Relaxed crystal structures

GeBr3 (C2/m), relaxed in r2SCAN+D4:
{"group": "C2/m", "cell": {"a": 6.708, "b": 11.618, "c": 7.652, "beta": 107.41}, "sites": [["Ge", "4i", 0.0507, 0, 0.1669], ["Br", "4i", 0.2459, 0, 0.7434], ["Br", "8j", 0.2443, 0.1618, 0.2724]]}

GeH2Br2 (C2/c), relaxed in r2SCAN+D4:
{"group": "I2/a", "cell": {"a": 8.571, "b": 14.724, "c": 4.399, "beta": 120.07}, "sites": [["Ge", "4e", 0.25, 0.0447, 0], ["Br", "8f", 0.0312, 0.1381, -0.0071], ["H", "8f", 0.3348, -0.0077, 0.3414]]}

GeH2Br2 (C2/c), relaxed in rev-vdW-DF2:
{"group": "I2/a", "cell": {"a": 8.519, "b": 14.537, "c": 4.405, "beta": 120.45}, "sites": [["Ge", "4e", 0.25, 0.0446, 0], ["Br", "8f", 0.027, 0.1407, -0.0106], ["H", "8f", 0.3364, -0.0088, 0.3469]]}

NH4GeBr3 (R3m), relaxed in r2SCAN+D4:
{"group": "R3m", "cell": {"a": 7.801, "c": 10.148}, "sites": [["Ge", "3a", 0, 0, 0], ["Br", "9b", 0.1611, -0.1611, 0.8729], ["N", "3a", 0, 0, 0.4637], ["H", "3a", 0, 0, 0.5641], ["H", "9b", -0.0711, 0.0711, 0.4279]]}

GePOBr7 (R3), relaxed in r2SCAN+D4:
{"group": "R3", "cell": {"a": 10.038, "c": 11.778}, "sites": [["Br", "3a", 0, 0, 0], ["Ge", "3a", 0, 0, 0.1964], ["Br", "9b", 0.2395, 0.1845, 0.2522], ["O", "3a", 0, 0, 0.4623], ["P", "3a", 0, 0, 0.5862], ["Br", "9b", -0.2169, -0.1736, 0.6606]]}

GeAsH3Br4 (P21), relaxed in r2SCAN+D4:
{"group": "P2_1", "cell": {"a": 4.248, "b": 8.092, "c": 13.734, "beta": 94.38}, "sites": [["Ge", "2a", 0.0195, 0.2003, 0.0173], ["Br", "2a", 0.2567, 0.0034, 0.1264], ["H", "2a", 0.2974, 0.2815, -0.0259], ["H", "2a", -0.1604, 0.3108, 0.0823], ["H", "2a", -0.1879, 0.0991, -0.055], ["As", "2a", 0.9662, 0.5046, 0.3697], ["Br", "2a", 0.6761, 0.2849, 0.2942], ["Br", "2a", 0.7036, 0.7251, 0.2858], ["Br", "2a", 0.728, 0.5175, 0.5189]]}

GeAsH3Br4 (P1), relaxed in r2SCAN+D4:
{"group": "P1", "cell": {"a": 4.414, "b": 6.592, "c": 8.831, "alpha": 71.78, "beta": 90.74, "gamma": 68.92}, "sites": [["Ge", "1a", 0.6522, 0.3156, 0.4369], ["As", "1a", 0.5086, 0.168, -0.0534], ["Br", "1a", 0.4022, 0.559, 0.5825], ["Br", "1a", 0.2763, -0.0468, 0.8445], ["Br", "1a", 1.0247, 0.4319, -0.0022], ["Br", "1a", 0.7147, 0.9057, 0.2129], ["H", "1a", -0.0021, 0.3097, 0.4322], ["H", "1a", 0.4436, 0.4314, 0.2732], ["H", "1a", 0.6405, 0.084, 0.5325]]}

GeH2Br2 (C2/c), relaxed in rev-vdW-DF2:
{"group": "C2/c", "cell": {"a": 8.343, "b": 8.043, "c": 8.222, "beta": 116.17}, "sites": [["Ge", "4e", 0, 0.0843, 0.25], ["Br", "8f", 0.0089, 0.2619, 0.0274], ["H", "8f", 0.1782, -0.0081, 0.334]]}

Ge4H9Br7 (P1), relaxed in r2SCAN+D4:
{"group": "P1", "cell": {"a": 8.861, "b": 13.972, "c": 4.398, "alpha": 88.22, "beta": 119.76, "gamma": 78.97}, "sites": [["Ge", "1a", 0.25, 0.0447, 0], ["Ge", "1a", 0.7818, 0.9622, 0.0608], ["Ge", "1a", 0.6998, 0.5687, 0.4225], ["Ge", "1a", 0.2377, 0.4806, 0.469], ["Br", "1a", 0.0054, 0.1541, 0.9471], ["Br", "1a", 0.4301, 0.1378, -0.0434], ["Br", "1a", 1.0367, 0.8583, 0.1086], ["Br", "1a", 0.4478, 0.6744, 0.3631], ["Br", "1a", 0.8692, 0.668, 0.372], ["Br", "1a", 0.4915, 0.3761, 0.5307], ["Br", "1a", 0.0671, 0.3815, 0.5157], ["H", "1a", 0.3563, 0.9861, 0.3687], ["H", "1a", 0.1889, 0.9874, 0.6901], ["H", "1a", 0.6844, 0.018, 0.6887], ["H", "1a", 0.8529, 0.0257, 0.3492], ["H", "1a", 0.6806, 0.8938, 1.1159], ["H", "1a", 0.8047, 0.5113, 0.7926], ["H", "1a", 0.6381, 0.5117, 0.1119], ["H", "1a", 0.1338, 0.538, 0.0989], ["H", "1a", 0.2982, 0.5375, 0.7796]]}

GeH2Br2 (P1), relaxed in r2SCAN+D4:
{"group": "P1", "cell": {"a": 4.674, "b": 6.441, "c": 8.856, "alpha": 77.23, "beta": 91.06, "gamma": 108.85}, "sites": [["Ge", "1a", 0.2487, 0.1732, 0], ["Ge", "1a", 0.4773, 0.308, 0.4534], ["Br", "1a", 0.7239, 0.5526, 0.6095], ["Br", "1a", -0.0395, 0.0179, 0.8157], ["Br", "1a", 0.1905, 0.5117, 0.0019], ["Br", "1a", 0.0563, 0.9337, 0.2359], ["H", "1a", 0.5779, 0.1993, -0.0279], ["H", "1a", 0.1631, 0.3275, 0.44], ["H", "1a", 0.6621, 0.3952, 0.2996], ["H", "1a", 0.4822, 0.0771, 0.5372]]}

GeH2Br2 (P21), relaxed in r2SCAN+D4:
{"group": "P2_1", "cell": {"a": 4.548, "b": 8.129, "c": 13.678, "beta": 94.8}, "sites": [["Ge", "2a", 0.0336, 0.2003, 0.0164], ["Br", "2a", 0.2502, -0.0015, 0.1239], ["H", "2a", 0.2959, 0.2847, -0.0228], ["H", "2a", -0.1397, 0.3053, 0.0824], ["H", "2a", -0.1551, 0.1022, -0.0594], ["Ge", "2a", 0.8865, 0.5043, 0.3689], ["H", "2a", 0.2192, 0.4973, 0.3717], ["Br", "2a", 0.678, 0.2776, 0.2912], ["Br", "2a", 0.7103, 0.7308, 0.283], ["Br", "2a", 0.7388, 0.5164, 0.5247]]}

GeH2Br2 (P-1), relaxed in r2SCAN+D4:
{"group": "P-1", "cell": {"a": 4.661, "b": 12.078, "c": 8.641, "alpha": 75.29, "beta": 89.28, "gamma": 90.3}, "sites": [["Ge", "2i", -0.0877, 0.1971, 0.0683], ["Ge", "2i", 0.1226, 0.3082, 0.498], ["Br", "2i", 0.2516, 0.4053, 0.6869], ["Br", "2i", -0.2764, 0.1261, 0.8697], ["Br", "2i", -0.2724, 0.3734, 0.0602], ["Br", "2i", -0.2354, 0.0801, 0.3112], ["H", "2i", 0.2365, 0.2011, 0.0578], ["H", "2i", -0.2022, 0.3063, 0.4967], ["H", "2i", 0.2561, 0.3739, 0.3402], ["H", "2i", 0.2489, 0.1894, 0.5572]]}

GeH2Br2 (P21), relaxed in r2SCAN+D4:
{"group": "P2_1", "cell": {"a": 6.352, "b": 4.697, "c": 7.924, "beta": 108.16}, "sites": [["Ge", "2a", 0.1068, 0, 0.2748], ["H", "2a", 0.1178, 0.6418, 0.7897], ["H", "2a", 0.1288, 0.6801, 0.2826], ["Br", "2a", 0.2834, 0.1734, 0.5571], ["Br", "2a", 0.3063, 0.1568, 0.0916]]}

GeH2Br2 (P21), relaxed in rev-vdW-DF2:
{"group": "P2_1", "cell": {"a": 6.314, "b": 4.672, "c": 7.9, "beta": 108.28}, "sites": [["Ge", "2a", 0.1049, 0, 0.2742], ["H", "2a", 0.123, 0.6465, 0.7924], ["H", "2a", 0.13, 0.6751, 0.2832], ["Br", "2a", 0.2856, 0.1781, 0.5603], ["Br", "2a", 0.3102, 0.1588, 0.0899]]}
